Relaxed point defects in Cu10Hg3Zn2Sn5S20 (C2)

Each is one defect in a periodic cell, named by the atoms that it adds and removes. Nearby atoms may have rearranged, and its site needn't be the most stable one. Unless it was free, the lattice is the bulk crystal's, which may come from another functional.

One interstitial C atom (CCu30Hg9S60Sn15Zn6, charge -2), loosely relaxed in r2SCAN:
121
Lattice="6.1089 -8.263 -0.001 6.1089 8.263 -0.001 -0.2059 0 24.6154" pbc="T T T"
Hg 6.011 -5.7 0.126
S 10.14 -1.481 0.383
Hg 6.008 -0.274 0.37
S 4.058 -4.095 0.496
S 4.046 1.383 0.534
Cu 8.378 -2.918 0.859
Cu 8.465 2.791 1.173
Cu 2.337 -0.033 1.255
C 6.862 -1.857 1.576
S 6.762 4.084 2.006
S 6.603 -7.159 2.059
Sn 5.078 -2.789 2.336
Sn 4.797 2.708 2.439
Sn 10.512 -0.189 2.517
S 8.906 -4.297 2.831
S 2.941 -1.536 2.902
S 7.802 -1.207 2.867
S 9.082 1.755 3.126
Cu 7.195 -5.598 3.65
Cu 7.228 5.559 3.722
Cu 7.373 0.595 4.078
S 5.774 -3.939 4.449
S 5.46 1.58 4.519
S 5.512 6.901 4.459
Hg 9.492 -2.785 4.851
Hg 3.529 -0.097 4.855
Hg 9.87 3.022 5.18
S 1.518 1.434 5.577
S 7.65 4.279 5.63
S 7.681 -1.048 5.806
Cu 12.088 -0.006 6.241
Cu 6.093 -2.606 6.321
Cu 5.997 2.884 6.364
S 4.262 -1.389 7.003
S 4.189 4.155 6.982
S 10.429 1.366 7.073
Sn 2.285 -2.697 7.54
Sn 2.276 2.746 7.48
Sn 8.441 0.109 7.712
S 6.515 -4.039 8.098
S 6.459 6.953 8.112
S 6.464 1.514 8.164
Cu 4.753 0.06 8.713
Cu 4.728 5.545 8.72
Cu 4.794 -5.421 8.756
S 2.945 1.325 9.386
S 9.077 4.099 9.398
S 9.106 -1.426 9.514
Zn 7.215 -2.742 9.909
Zn 1.068 0.007 9.905
Zn 7.184 2.817 9.937
S 5.318 -1.416 10.42
S 5.316 -6.91 10.455
S 5.289 4.107 10.451
Cu 3.564 -2.737 11.109
Cu 3.54 2.751 11.102
Cu 9.686 0.047 11.183
S 7.91 -4.111 11.707
S 1.799 -1.356 11.693
S 7.907 1.421 11.709
Sn 6.009 -5.516 12.311
Sn 6.005 -0.006 12.277
Sn 5.994 5.512 12.301
S 4.087 -4.115 12.889
S 10.199 -1.362 12.934
S 4.089 1.39 12.888
Cu 8.455 -2.765 13.497
Cu 2.351 -0.007 13.48
Cu 8.466 2.755 13.503
S 6.682 -1.433 14.138
S 6.687 4.076 14.149
S 6.692 -6.952 14.16
Zn 4.815 -2.77 14.672
Zn 10.938 -0.02 14.703
Zn 4.826 2.733 14.679
S 2.924 -1.469 15.175
S 9.043 1.288 15.194
S 2.932 4.035 15.19
Cu 7.26 -5.514 15.873
Cu 7.247 0.004 15.854
Cu 7.253 5.51 15.866
S 5.515 -4.115 16.458
S 5.516 1.4 16.48
S 5.522 6.907 16.498
Sn 9.714 -2.78 17.05
Sn 3.598 -0.023 17.036
Sn 9.709 2.737 17.053
S 7.734 -1.461 17.547
S 1.63 1.291 17.573
S 7.742 4.059 17.572
Cu 5.995 -2.764 18.264
Cu -0.105 -0.009 18.313
Cu 6.011 2.747 18.296
S 4.363 -1.316 18.935
S 10.462 1.439 18.959
S 4.365 4.194 18.961
Hg 2.345 -2.774 19.623
Hg 8.445 -0.052 19.602
Hg 2.335 2.741 19.611
S 6.386 -4.109 20.077
S 6.422 1.421 20.123
S 6.396 6.915 20.136
Cu 4.751 -5.533 20.834
Cu 4.787 -0.031 20.797
Cu 4.748 5.473 20.843
S 3.04 1.245 21.52
S 3.022 -4.224 21.577
S 9.106 -1.496 21.561
Sn 7.096 -2.821 22.046
Sn 1.027 -0.031 22.072
Sn 7.171 2.666 22.113
S 5.146 -6.988 22.538
S 5.194 -1.436 22.515
S 5.213 4.032 22.546
Cu 3.508 -2.758 23.289
Cu 9.521 -0.019 23.314
Cu 3.559 2.635 23.268
S 7.843 -4.34 23.78
S 1.834 -1.33 23.961
S 7.841 1.369 24.025
Hg 5.927 5.491 24.592

One interstitial C atom (CCu30Hg9S60Sn15Zn6, charge -1, atomic moments summing to 0.7 μB), loosely relaxed in r2SCAN:
121
Lattice="6.1089 -8.263 -0.001 6.1089 8.263 -0.001 -0.2059 0 24.6154" pbc="T T T"
Hg 6.094 -0.048 0.029
Hg 6.112 -5.678 0.077
S 10.109 -1.383 0.415
S 4.101 -4.136 0.551
S 4.068 1.405 0.567
Cu 8.505 -2.846 1.198
Cu 8.563 2.665 1.2
Cu 2.418 -0.046 1.263
S 6.808 3.973 1.912
S 6.835 -1.475 1.996
S 6.792 -7.022 2.074
Sn 10.938 -0.246 2.421
Sn 4.867 -2.828 2.469
Sn 4.772 2.734 2.499
S 2.919 -1.504 2.94
S 8.989 1.217 2.914
S 8.914 -4.226 2.967
Cu 7.086 5.441 3.608
Cu 7.223 -5.508 3.788
Cu 7.242 -0.025 3.751
C 5.424 6.617 3.909
S 5.563 -4.091 4.44
S 5.573 1.423 4.405
Hg 9.848 -2.528 4.92
Hg 9.654 2.64 4.891
S 6.613 7.325 4.909
Hg 3.503 0.019 4.975
S 7.654 4.129 5.543
S 7.613 -1.333 5.616
S 1.605 1.646 5.764
Cu 5.957 -2.762 6.291
Cu 5.988 2.756 6.268
Cu 6.112 -7.98 6.743
S 4.217 -1.43 6.986
S 10.314 1.373 7.042
S 4.33 4.176 7.006
Sn 2.197 -2.724 7.439
Sn 8.368 -0.025 7.516
Sn 2.378 2.919 7.625
S 6.472 -4.044 8.144
S 6.463 1.41 8.087
S 6.493 6.957 8.32
Cu 4.727 0.01 8.701
Cu 4.742 -5.442 8.756
Cu 4.742 5.549 8.787
S 9.039 4.115 9.337
S 9.051 -1.427 9.415
S 3.002 1.362 9.425
Zn 7.158 -2.72 9.935
Zn 7.199 2.768 9.869
Zn 1.145 0.074 10.016
S 5.275 -1.41 10.442
S 5.314 -6.91 10.465
S 5.314 4.074 10.465
Cu 3.515 -2.759 11.085
Cu 9.667 0.01 11.12
Cu 3.557 2.772 11.156
S 7.902 -4.1 11.708
S 7.906 1.411 11.681
S 1.824 -1.343 11.771
Sn 5.989 -5.495 12.313
Sn 5.995 0.006 12.284
Sn 6.012 5.506 12.298
S 4.068 -4.102 12.892
S 10.199 -1.361 12.902
S 4.084 1.392 12.926
Cu 8.46 -2.757 13.496
Cu 2.353 0.007 13.549
Cu 8.449 2.748 13.485
S 6.677 -1.431 14.141
S 6.677 -6.93 14.168
S 6.683 4.077 14.165
Zn 4.801 -2.752 14.68
Zn 10.924 -0.01 14.688
Zn 4.82 2.743 14.695
S 2.916 -1.459 15.239
S 9.027 1.297 15.197
S 2.922 4.047 15.202
Cu 7.245 -5.5 15.882
Cu 7.239 0.005 15.853
Cu 7.237 5.508 15.884
S 5.506 -4.096 16.483
S 5.516 1.407 16.498
S 5.509 6.92 16.499
Sn 9.704 -2.766 17.047
Sn 9.707 2.744 17.046
Sn 3.603 -0.005 17.072
S 7.72 -1.456 17.558
S 1.621 1.306 17.593
S 7.733 4.056 17.591
Cu 5.988 -2.759 18.298
Cu -0.117 -0.002 18.313
Cu 5.993 2.751 18.305
S 4.367 -1.292 18.991
S 10.463 1.462 18.973
S 4.355 4.208 18.966
Hg 2.349 -2.764 19.595
Hg 8.436 -0.007 19.552
Hg 2.34 2.741 19.608
S 6.387 -4.087 20.131
S 6.393 1.424 20.141
S 6.398 6.93 20.145
Cu 4.734 -5.507 20.845
Cu 4.739 5.502 20.83
Cu 4.748 -0.005 20.863
S 9.106 -1.455 21.534
S 3.021 -4.185 21.604
S 3.02 1.308 21.601
Sn 7.138 -2.797 22.069
Sn 1.041 -0.038 22.082
Sn 7.144 2.733 22.061
S 5.168 4.055 22.546
S 5.183 -6.955 22.557
S 5.184 -1.447 22.581
Cu 9.55 0.002 23.251
Cu 3.479 -2.769 23.372
Cu 3.469 2.74 23.355
S 7.866 -4.133 23.964
S 1.799 -1.335 24.003
S 7.898 1.407 23.95
Hg 5.864 5.478 24.593

One interstitial C atom (CCu30Hg9S60Sn15Zn6, charge +1, atomic moments summing to 0.7 μB), loosely relaxed in r2SCAN:
121
Lattice="6.1089 -8.263 -0.001 6.1089 8.263 -0.001 -0.2059 0 24.6154" pbc="T T T"
Hg 6.075 -5.484 0.035
Hg 6.093 0.002 0.056
Hg 6.088 5.528 0.057
S 4.069 -4.008 0.618
S 10.22 -1.189 0.602
S 4.09 1.468 0.652
Cu 2.406 0.039 1.271
Cu 8.525 2.807 1.278
Cu 8.605 -2.643 1.375
S 6.818 -6.873 2.034
S 6.809 4.125 2.043
S 6.818 -1.38 2.063
Sn 4.838 -2.721 2.554
Sn 10.953 0.063 2.568
Sn 4.842 2.786 2.572
S 2.859 -1.38 3.005
S 8.966 1.388 3.019
S 8.999 -4.117 3.072
Cu 7.27 -5.442 3.777
Cu 7.268 0.062 3.792
Cu 7.266 5.566 3.776
S 5.588 -4.044 4.456
S 5.589 1.459 4.468
S 5.601 6.984 4.453
Hg 9.675 -2.698 5.117
Hg 3.536 0.021 5.054
Hg 9.651 2.786 5.07
S 7.625 -1.266 5.631
S 1.516 1.49 5.62
S 7.619 4.241 5.617
Cu 6.014 -2.748 6.314
Cu 12.128 0.011 6.315
Cu 6.017 2.76 6.317
S 4.265 -1.439 7.012
S 10.377 1.312 7.018
S 4.277 4.062 7.039
Sn 2.288 -2.755 7.548
Sn 8.398 0.002 7.563
Sn 2.289 2.751 7.556
S 6.481 -4.1 8.107
S 6.478 1.409 8.109
S 6.48 6.918 8.106
Cu 4.763 -5.506 8.737
Cu 4.755 0.006 8.732
Cu 4.765 5.516 8.749
S 9.071 -1.469 9.396
S 2.959 1.286 9.396
S 9.067 4.036 9.38
Zn 7.18 -2.773 9.913
Zn 1.071 -0.021 9.913
Zn 7.18 2.734 9.915
S 5.303 -6.967 10.438
S 5.3 -1.454 10.431
S 5.304 4.053 10.447
Cu 3.548 -2.79 11.09
Cu 9.66 -0.036 11.109
Cu 3.549 2.72 11.112
S 7.915 -4.139 11.694
S 1.805 -1.392 11.685
S 7.914 1.365 11.686
Sn 6.006 -5.546 12.277
Sn 5.997 -0.026 12.268
Sn 5.996 5.482 12.285
S 4.079 -4.158 12.861
S 10.19 -1.392 12.896
S 4.085 1.363 12.898
Cu 8.454 -2.797 13.484
Cu 2.346 -0.045 13.466
Cu 8.446 2.719 13.462
S 6.694 -6.977 14.142
S 6.683 -1.454 14.129
S 6.692 4.056 14.143
Zn 4.816 -2.794 14.603
Zn 10.922 -0.029 14.656
Zn 4.828 2.73 14.655
S 2.914 -1.516 15.162
S 9.024 1.276 15.173
S 2.932 4.03 15.206
Cu 7.258 -5.535 15.843
Cu 7.221 0.009 15.824
Cu 7.218 5.502 15.852
S 5.507 -4.147 16.41
S 5.509 1.412 16.498
S 5.502 6.918 16.489
Sn 9.702 -2.773 17.043
Sn 3.635 -0.084 16.976
Sn 9.696 2.712 17.015
S 7.689 -1.449 17.527
S 1.659 1.27 17.553
S 7.748 4.059 17.568
Cu 5.905 -2.833 18.281
Cu -0.104 0.001 18.296
Cu 6.012 2.749 18.307
S 10.384 1.365 18.928
S 4.35 -1.281 19.005
S 4.452 4.298 19.012
Hg 2.891 2.327 19.45
Hg 2.306 -2.778 19.577
Hg 8.375 -0.123 19.608
C 5.696 -4.151 19.736
S 7.246 -3.748 20.112
S 6.42 1.457 20.176
S 6.43 7.003 20.167
Cu 4.523 -5.319 20.587
Cu 4.783 0.017 20.884
Cu 4.76 5.603 20.892
S 2.925 -4.11 21.676
S 9.256 -1.258 21.721
S 3.082 1.361 21.731
Sn 1.029 0.064 22.092
Sn 7.106 2.755 22.136
Sn 7.335 -2.606 22.392
S 5.247 -6.702 22.478
S 5.209 -1.435 22.604
S 5.169 4.142 22.611
Cu 3.461 -2.669 23.419
Cu 9.712 0.24 23.412
Cu 3.515 2.827 23.466
S 1.77 -1.237 24.021
S 7.899 1.491 24.055
S 7.992 -4.029 24.215
